Relaxed structures: Co(0001) on Ga2O3(100) (β-gallia structure)

The metal film is strained to fit the substrate, and the learned potential PET-MAD placed it. DFT then relaxed the substrate's upper half and the film's two nearest planes, with the rest of the film rigid.

The substrate's slab alone (24 Ga and 36 O atoms), relaxed in r2SCAN+rVV10:
60
Lattice="3.0323 5.7942 0 -6.0645 5.7942 0 0 0 28.9948" pbc="T T F"
O -3.031 3.113 5.521
O 0.002 3.113 5.521
O -3.033 5.622 5.5
O -0.001 5.622 5.5
O -3.031 8.907 5.521
O -3.034 11.416 5.5
Ga -4.549 4.37 5.765
Ga -1.517 4.37 5.765
Ga 1.515 4.37 5.765
Ga 0.001 1.465 6.404
Ga -3.031 7.26 6.404
Ga 0.001 7.26 6.404
O -1.515 1.456 7.475
O -4.548 7.25 7.475
O -1.515 7.25 7.475
O -4.547 4.403 7.658
O -1.515 4.403 7.658
O 1.517 4.403 7.658
Ga -3.031 4.366 8.669
Ga 0.001 4.366 8.669
Ga -3.031 10.161 8.669
Ga -1.516 1.556 9.451
O 0 2.764 9.529
Ga -4.548 7.35 9.451
Ga -1.516 7.35 9.451
O -3.032 8.558 9.529
O 0 8.558 9.529
O 0 0.158 9.618
O -3.032 5.952 9.618
O 0 5.952 9.618
O -4.55 7.124 11.445
O -1.517 7.124 11.445
O 1.515 7.124 11.445
O -4.55 4.547 11.51
O -1.518 4.547 11.51
O 1.514 4.547 11.51
Ga -3.034 5.748 11.637
Ga -0.002 5.748 11.637
Ga -3.034 11.542 11.637
Ga -1.517 2.939 12.362
Ga 1.515 2.939 12.362
Ga -1.517 8.733 12.362
O -3.033 2.902 13.379
O -0.001 2.902 13.379
O -3.034 8.697 13.379
O -0.003 0.045 13.585
O -3.035 5.839 13.585
O -0.003 5.839 13.585
Ga -4.551 5.826 14.648
Ga -1.519 5.826 14.648
Ga 1.513 5.826 14.648
Ga -3.035 2.922 15.269
Ga -0.002 2.922 15.269
Ga -3.035 8.716 15.269
O -1.519 1.672 15.533
O -1.519 4.178 15.514
O 1.514 4.178 15.514
O -4.551 7.466 15.533
O -1.519 7.466 15.533
O -1.519 9.972 15.514

The strained film alone (40 Co atoms), relaxed in r2SCAN+rVV10:
40
Lattice="3.0323 5.7942 0 -6.0645 5.7942 0 0 0 28.9948" pbc="T T F"
Co -1.086 1.653 17.869
Co 0.733 3.391 17.869
Co -1.693 3.97 17.869
Co -4.119 4.55 17.869
Co 2.552 5.129 17.869
Co 0.126 5.709 17.869
Co -2.299 6.288 17.869
Co -4.725 6.867 17.869
Co -0.48 8.026 17.869
Co -2.906 8.606 17.869
Co 0.273 2.038 19.794
Co -2.153 2.618 19.794
Co -0.334 4.356 19.794
Co -2.76 4.935 19.794
Co -5.186 5.515 19.794
Co 1.485 6.094 19.794
Co -0.94 6.674 19.794
Co -3.366 7.253 19.794
Co -1.547 8.991 19.794
Co -3.973 9.571 19.794
Co -1.083 1.648 21.833
Co 0.736 3.387 21.833
Co -1.689 3.966 21.833
Co -4.115 4.546 21.833
Co 2.556 5.125 21.833
Co 0.13 5.704 21.833
Co -2.296 6.284 21.833
Co -4.722 6.863 21.833
Co -0.476 8.022 21.833
Co -2.902 8.601 21.833
Co 0.332 2.035 23.836
Co -2.094 2.614 23.836
Co -0.274 4.352 23.836
Co -2.7 4.932 23.836
Co -5.126 5.511 23.836
Co 1.545 6.091 23.836
Co -0.881 6.67 23.836
Co -3.306 7.249 23.836
Co -1.487 8.988 23.836
Co -3.913 9.567 23.836
